Relaxed surfaces of DyRhH2 (P4/mmm)

Miller indices refer to the conventional cell with roughly a = 3.7 Å, c = 3.5 Å. A slab's termination, or an adsorbate's site, needn't be the most stable one. Unless it was free, the lattice is the bulk crystal's, which may come from another functional.

A (101) slab (3 Dy, 6 H and 3 Rh atoms), relaxed in RPBE with the first 5 atoms held:
12
Lattice="3.6635 0 0 0 5.0992 0 0 0 21.7107" pbc="T T F"
H 1.832 1.336 6.689
Dy 0 2.408 7.662
H 0 4.968 7.71
Rh 1.832 5.073 7.854
H 1.832 3.701 8.968
H 0 2.403 10.218
Rh 1.832 2.393 10.26
Dy 0 4.953 10.256
H 1.832 1.115 11.501
Rh 1.832 4.686 12.546
Dy 0 2.374 12.786
H 0 4.791 12.807

A (101) slab with CO added as an adsorbate (1 C, 6 Dy, 12 H, 1 O and 6 Rh atoms), relaxed in RPBE with the first 10 atoms held:
26
Lattice="3.6635 5.0992 0 -3.6635 5.0992 0 0 0 21.7107" pbc="T T F"
H -1.832 6.435 6.689
H 1.832 6.435 6.689
Dy 0 2.408 7.662
H 0 4.968 7.71
Dy 0 7.507 7.662
H 0 10.067 7.71
Rh -1.832 5.073 7.854
Rh 1.832 5.073 7.854
H -1.832 3.701 8.968
H 1.832 3.701 8.968
Dy -0.022 4.96 10.215
Dy 0.023 10.059 10.216
H -0.008 2.403 10.264
Rh 1.833 7.397 10.305
H 0.009 7.503 10.264
Rh -1.831 7.64 10.386
H 1.832 6.063 11.549
H -1.831 6.309 11.583
Rh -1.831 4.69 12.44
H -0.033 4.767 12.662
H 0.033 9.865 12.663
Dy -0.004 2.357 12.798
Dy 0.005 7.456 12.798
Rh 1.832 4.658 12.889
C 1.834 4.69 14.766
O 1.838 4.725 15.939

A (101) slab with CO added as an adsorbate (1 C, 6 Dy, 12 H, 1 O and 6 Rh atoms), relaxed in RPBE with the first 10 atoms held:
26
Lattice="3.6635 5.0992 0 -3.6635 5.0992 0 0 0 21.7107" pbc="T T F"
H -1.832 6.435 6.689
H 1.832 6.435 6.689
Dy 0 2.408 7.662
H 0 4.968 7.71
Dy 0 7.507 7.662
H 0 10.067 7.71
Rh -1.832 5.073 7.854
Rh 1.832 5.073 7.854
H -1.832 3.701 8.968
H 1.832 3.701 8.968
H -0.011 2.418 10.237
Dy 0.012 4.964 10.242
Rh -1.853 7.451 10.202
H -0.012 7.511 10.23
Dy -0.03 10.079 10.223
Rh 1.815 7.598 10.304
H -1.843 6.273 11.574
H 1.84 6.409 11.63
Rh 1.806 4.735 12.41
Rh -1.816 4.731 12.646
H -0.057 9.879 12.589
H 0.01 4.86 12.715
Dy -0.055 7.478 12.844
Dy 0.041 2.298 12.925
C -1.946 3.473 14.18
O -0.974 3.052 14.854
